Relaxed structures from a DFT study of cyclo[CH(CH2CH3)CH2CH2CH2CH2] adsorbed on Mo(110)

They can include metastable forms and reference structures, such as a clean host or a free molecule. Learned potentials proposed many of the starting structures, and made any amorphous part.

A slab (C7H14Mo64), relaxed in rev-vdW-DF2 with the first 32 atoms held:
85
Lattice="10.9074 0 0 -3.6358 10.2836 0 0 0 25" pbc="T T F"
Mo 0 0 6
Mo 2.727 0 6
Mo 5.454 0 6
Mo 8.181 0 6
Mo -0.909 2.571 6
Mo 1.818 2.571 6
Mo 4.545 2.571 6
Mo 7.272 2.571 6
Mo -1.818 5.142 6
Mo 0.909 5.142 6
Mo 3.636 5.142 6
Mo 6.363 5.142 6
Mo -2.727 7.713 6
Mo 0 7.713 6
Mo 2.727 7.713 6
Mo 5.454 7.713 6
Mo 0.909 1.285 8.226
Mo 3.636 1.285 8.226
Mo 6.363 1.285 8.226
Mo 9.089 1.285 8.226
Mo 0 3.856 8.226
Mo 2.727 3.856 8.226
Mo 5.454 3.856 8.226
Mo 8.181 3.856 8.226
Mo -0.909 6.427 8.226
Mo 1.818 6.427 8.226
Mo 4.545 6.427 8.226
Mo 7.272 6.427 8.226
Mo -1.818 8.998 8.226
Mo 0.909 8.998 8.226
Mo 3.636 8.998 8.226
Mo 6.363 8.998 8.226
Mo -0.001 0.001 10.463
Mo 2.728 0.001 10.468
Mo 8.182 0 10.46
Mo -0.908 2.571 10.46
Mo 1.817 2.571 10.461
Mo 4.545 2.572 10.466
Mo 7.273 2.57 10.463
Mo -1.816 5.142 10.465
Mo 0.909 5.142 10.459
Mo 3.635 5.144 10.462
Mo 6.361 5.14 10.47
Mo -2.727 7.713 10.47
Mo 0.001 7.713 10.465
Mo 2.726 7.714 10.461
Mo 5.453 7.714 10.464
Mo 1.819 10.282 10.463
Mo 0.895 1.292 12.593
Mo 3.64 1.296 12.601
Mo 6.382 1.281 12.587
Mo 9.09 1.285 12.606
Mo 0 3.857 12.605
Mo 2.715 3.872 12.588
Mo 5.454 3.859 12.608
Mo 8.19 3.857 12.596
Mo -0.908 6.419 12.594
Mo 1.818 6.425 12.603
Mo 4.543 6.435 12.597
Mo 7.27 6.428 12.605
Mo -1.826 8.996 12.603
Mo 0.923 8.986 12.602
Mo 3.64 9.001 12.603
Mo 6.356 8.998 12.599
H 3.74 1.395 14.793
H 5.379 3.352 15.12
H -1.62 9.103 15.105
H 0.703 9.051 15.095
H 1.411 1.106 15.45
H 2.909 3.451 15.809
C 3.546 1.402 15.912
H 5.571 0.542 16.149
C 0.324 9.32 16.11
C -1.209 9.511 16.058
C 2.183 0.747 16.157
C 5.042 3.463 16.174
C 3.658 2.853 16.362
H 5.051 4.537 16.408
C 4.539 0.399 16.508
H 5.804 2.967 16.794
H 0.642 8.498 16.767
H -1.727 8.957 16.855
H 1.836 1.022 17.169
H 3.367 2.909 17.428
H 4.547 0.515 17.608

A slab (C7H14Mo64), relaxed in rev-vdW-DF2 with the first 32 atoms held:
85
Lattice="10.9074 0 0 -3.6358 10.2836 0 0 0 25" pbc="T T F"
Mo 0 0 6
Mo 2.727 0 6
Mo 5.454 0 6
Mo 8.181 0 6
Mo -0.909 2.571 6
Mo 1.818 2.571 6
Mo 4.545 2.571 6
Mo 7.272 2.571 6
Mo -1.818 5.142 6
Mo 0.909 5.142 6
Mo 3.636 5.142 6
Mo 6.363 5.142 6
Mo -2.727 7.713 6
Mo 0 7.713 6
Mo 2.727 7.713 6
Mo 5.454 7.713 6
Mo 0.909 1.285 8.226
Mo 3.636 1.285 8.226
Mo 6.363 1.285 8.226
Mo 9.089 1.285 8.226
Mo 0 3.856 8.226
Mo 2.727 3.856 8.226
Mo 5.454 3.856 8.226
Mo 8.181 3.856 8.226
Mo -0.909 6.427 8.226
Mo 1.818 6.427 8.226
Mo 4.545 6.427 8.226
Mo 7.272 6.427 8.226
Mo -1.818 8.998 8.226
Mo 0.909 8.998 8.226
Mo 3.636 8.998 8.226
Mo 6.363 8.998 8.226
Mo -0.001 0 10.47
Mo 5.454 -0.001 10.46
Mo 8.18 0.001 10.463
Mo -0.91 2.572 10.464
Mo 1.819 2.573 10.47
Mo 4.547 2.57 10.463
Mo 7.273 2.569 10.46
Mo -1.818 5.142 10.46
Mo 0.907 5.142 10.462
Mo 3.635 5.141 10.466
Mo 6.365 5.141 10.463
Mo -2.727 7.711 10.465
Mo 0.001 7.712 10.459
Mo 2.727 7.713 10.461
Mo 5.454 7.711 10.468
Mo -0.909 10.282 10.466
Mo 0.908 1.287 12.605
Mo 3.639 1.277 12.596
Mo 6.364 1.284 12.606
Mo 9.088 1.292 12.599
Mo 5.465 3.84 12.586
Mo -0.007 3.856 12.598
Mo 2.725 3.856 12.608
Mo 8.181 3.85 12.602
Mo -0.905 6.428 12.603
Mo 1.802 6.434 12.589
Mo 4.536 6.422 12.602
Mo 7.29 6.418 12.601
Mo -1.809 9.001 12.593
Mo 0.909 8.998 12.605
Mo 3.627 9.009 12.593
Mo 6.362 9.007 12.604
H 4.525 6.29 14.8
H 3.218 4.09 15.118
H 7.224 6.585 15.061
H 6.386 8.749 15.096
H 4.037 8.571 15.514
H 2.331 6.373 15.871
C 4.478 6.45 15.923
H 5.968 4.822 16.101
C 6.852 6.842 16.083
C 6.162 8.224 16.054
C 3.035 4.351 16.183
C 4.651 7.949 16.191
H 2.033 3.982 16.443
C 3.157 5.856 16.395
C 5.766 5.836 16.482
H 7.741 6.809 16.729
H 3.776 3.786 16.77
H 6.533 8.896 16.842
H 4.308 8.164 17.218
H 3.035 6.092 17.468
H 5.681 5.768 17.583

A slab (C7H14Mo64), relaxed in rev-vdW-DF2 with the first 32 atoms held:
85
Lattice="10.9074 0 0 -3.6358 10.2836 0 0 0 25" pbc="T T F"
Mo 0 0 6
Mo 2.727 0 6
Mo 5.454 0 6
Mo 8.181 0 6
Mo -0.909 2.571 6
Mo 1.818 2.571 6
Mo 4.545 2.571 6
Mo 7.272 2.571 6
Mo -1.818 5.142 6
Mo 0.909 5.142 6
Mo 3.636 5.142 6
Mo 6.363 5.142 6
Mo -2.727 7.713 6
Mo 0 7.713 6
Mo 2.727 7.713 6
Mo 5.454 7.713 6
Mo 0.909 1.285 8.226
Mo 3.636 1.285 8.226
Mo 6.363 1.285 8.226
Mo 9.089 1.285 8.226
Mo 0 3.856 8.226
Mo 2.727 3.856 8.226
Mo 5.454 3.856 8.226
Mo 8.181 3.856 8.226
Mo -0.909 6.427 8.226
Mo 1.818 6.427 8.226
Mo 4.545 6.427 8.226
Mo 7.272 6.427 8.226
Mo -1.818 8.998 8.226
Mo 0.909 8.998 8.226
Mo 3.636 8.998 8.226
Mo 6.363 8.998 8.226
Mo -0.001 0.001 10.46
Mo 2.725 -0.001 10.468
Mo 5.454 -0.001 10.469
Mo 8.181 -0.001 10.461
Mo -0.908 2.569 10.46
Mo 1.818 2.571 10.461
Mo 4.545 2.573 10.468
Mo 7.275 2.573 10.468
Mo -1.817 5.142 10.466
Mo 0.91 5.142 10.46
Mo 3.635 5.142 10.462
Mo 6.362 5.142 10.466
Mo -2.727 7.713 10.465
Mo -0.001 7.709 10.467
Mo 2.727 7.712 10.462
Mo 5.453 7.713 10.46
Mo 0.909 1.286 12.603
Mo 3.634 1.285 12.604
Mo 6.361 1.278 12.599
Mo 9.091 1.278 12.599
Mo 0.012 3.847 12.59
Mo 8.192 3.848 12.602
Mo 2.723 3.855 12.602
Mo 5.443 3.851 12.598
Mo -0.902 6.42 12.607
Mo 1.825 6.427 12.598
Mo 4.532 6.429 12.596
Mo 7.261 6.443 12.598
Mo -1.816 9.011 12.592
Mo 0.912 8.999 12.604
Mo 3.637 8.996 12.602
Mo 6.357 9.011 12.595
H 7.21 6.679 14.946
H 8.158 4.146 14.974
H -1.269 6.072 14.951
H 5.87 3.726 15.233
H 5.009 5.914 15.627
C 7.842 4.24 16.047
C 6.305 4.189 16.145
C -1.268 6.09 16.074
C 7.086 6.506 16.05
H 0.159 7.727 16.215
H -1.534 8.254 16.169
C 5.839 5.658 16.309
H -0.514 5.34 16.367
C 8.255 5.639 16.529
H 7.043 7.51 16.497
H 8.353 3.421 16.575
C -0.857 7.476 16.555
H 5.971 3.561 16.984
H 5.475 5.836 17.333
H 8.241 5.64 17.64
H -0.871 7.53 17.655

A slab (C7H14Mo64), relaxed in rev-vdW-DF2 with the first 32 atoms held:
85
Lattice="10.9074 0 0 -3.6358 10.2836 0 0 0 25" pbc="T T F"
Mo 0 0 6
Mo 2.727 0 6
Mo 5.454 0 6
Mo 8.181 0 6
Mo -0.909 2.571 6
Mo 1.818 2.571 6
Mo 4.545 2.571 6
Mo 7.272 2.571 6
Mo -1.818 5.142 6
Mo 0.909 5.142 6
Mo 3.636 5.142 6
Mo 6.363 5.142 6
Mo -2.727 7.713 6
Mo 0 7.713 6
Mo 2.727 7.713 6
Mo 5.454 7.713 6
Mo 0.909 1.285 8.226
Mo 3.636 1.285 8.226
Mo 6.363 1.285 8.226
Mo 9.089 1.285 8.226
Mo 0 3.856 8.226
Mo 2.727 3.856 8.226
Mo 5.454 3.856 8.226
Mo 8.181 3.856 8.226
Mo -0.909 6.427 8.226
Mo 1.818 6.427 8.226
Mo 4.545 6.427 8.226
Mo 7.272 6.427 8.226
Mo -1.818 8.998 8.226
Mo 0.909 8.998 8.226
Mo 3.636 8.998 8.226
Mo 6.363 8.998 8.226
Mo 2.727 0.002 10.463
Mo 5.453 0.001 10.459
Mo 8.181 0 10.464
Mo 10.905 0 10.466
Mo -0.908 2.57 10.464
Mo 1.818 2.57 10.465
Mo 4.545 2.57 10.464
Mo 7.273 2.571 10.461
Mo -1.818 5.143 10.461
Mo 0.907 5.142 10.464
Mo 3.635 5.141 10.467
Mo 6.361 5.14 10.464
Mo -2.725 7.714 10.465
Mo 0.001 7.712 10.461
Mo 2.728 7.715 10.464
Mo 5.456 7.714 10.468
Mo 0.915 1.287 12.604
Mo 3.65 1.284 12.606
Mo 6.363 1.286 12.593
Mo 9.074 1.292 12.603
Mo -0.002 3.871 12.593
Mo 2.728 3.869 12.594
Mo 5.457 3.858 12.6
Mo 8.18 3.864 12.598
Mo -0.909 6.428 12.604
Mo 1.818 6.428 12.604
Mo 4.544 6.426 12.605
Mo 7.273 6.422 12.602
Mo -1.814 8.986 12.59
Mo 0.908 8.991 12.595
Mo 3.63 8.993 12.594
Mo 6.363 8.989 12.602
H 0.977 1.333 14.837
H 9.041 1.165 14.968
H 3.55 1.102 15.085
H 6.346 9.351 15.199
H -0.55 3.006 15.767
H -2.298 9.476 15.931
C 9.413 1.023 16.015
C 0.905 1.359 15.969
H 2.21 3.065 16.033
C 6.455 9.923 16.147
C 3.454 1.302 16.175
C -0.409 2.062 16.32
C -2.962 10.2 16.431
H 4.343 1.878 16.471
C 2.162 2.053 16.475
H 8.517 1.134 16.642
H 3.492 0.32 16.669
H 5.991 9.297 16.923
H -0.4 2.308 17.397
H -2.755 10.138 17.515
H 2.062 2.196 17.567

A slab (C7H14Mo64), relaxed in rev-vdW-DF2 with the first 32 atoms held:
85
Lattice="10.9074 0 0 -3.6358 10.2836 0 0 0 25" pbc="T T F"
Mo 0 0 6
Mo 2.727 0 6
Mo 5.454 0 6
Mo 8.181 0 6
Mo -0.909 2.571 6
Mo 1.818 2.571 6
Mo 4.545 2.571 6
Mo 7.272 2.571 6
Mo -1.818 5.142 6
Mo 0.909 5.142 6
Mo 3.636 5.142 6
Mo 6.363 5.142 6
Mo -2.727 7.713 6
Mo 0 7.713 6
Mo 2.727 7.713 6
Mo 5.454 7.713 6
Mo 0.909 1.285 8.226
Mo 3.636 1.285 8.226
Mo 6.363 1.285 8.226
Mo 9.089 1.285 8.226
Mo 0 3.856 8.226
Mo 2.727 3.856 8.226
Mo 5.454 3.856 8.226
Mo 8.181 3.856 8.226
Mo -0.909 6.427 8.226
Mo 1.818 6.427 8.226
Mo 4.545 6.427 8.226
Mo 7.272 6.427 8.226
Mo -1.818 8.998 8.226
Mo 0.909 8.998 8.226
Mo 3.636 8.998 8.226
Mo 6.363 8.998 8.226
Mo 0.001 -0.001 10.465
Mo 2.728 -0.001 10.46
Mo 5.452 0.001 10.46
Mo 8.18 0.001 10.466
Mo 1.817 2.57 10.468
Mo 4.545 2.571 10.461
Mo 7.271 2.572 10.461
Mo 9.996 2.568 10.468
Mo -1.819 5.142 10.463
Mo 0.908 5.142 10.469
Mo 3.638 5.143 10.467
Mo 6.363 5.141 10.461
Mo -2.726 7.712 10.46
Mo -0.001 7.713 10.461
Mo 2.728 7.716 10.468
Mo 5.454 7.712 10.466
Mo 0.92 1.291 12.594
Mo 3.636 1.286 12.603
Mo 6.349 1.295 12.59
Mo 9.084 1.29 12.608
Mo 0 3.859 12.604
Mo 2.727 3.854 12.603
Mo 5.454 3.852 12.601
Mo 8.178 3.864 12.597
Mo -0.911 6.427 12.602
Mo 1.81 6.423 12.597
Mo 4.546 6.414 12.6
Mo 7.278 6.418 12.597
Mo -1.805 8.998 12.596
Mo 0.9 8.997 12.598
Mo 3.623 9.006 12.602
Mo 6.382 8.993 12.597
H 3.857 8.969 14.918
H 8.794 0.82 14.971
H 6.558 9.101 14.996
H 4.394 6.704 15.156
H 6.719 6.774 15.67
H 6.507 1.024 15.948
C 4.031 8.7 15.995
C 8.674 0.805 16.086
H 7.38 2.556 16.138
C 4.6 7.271 16.091
C 6.408 8.911 16.092
C 6.123 7.427 16.329
C 7.367 1.501 16.447
H 9.535 1.37 16.482
H 3.055 8.822 16.485
C 5.13 9.632 16.53
H 7.324 9.28 16.579
H 4.117 6.693 16.892
H 6.381 7.158 17.366
H 7.188 1.465 17.534
H 5.087 9.607 17.639
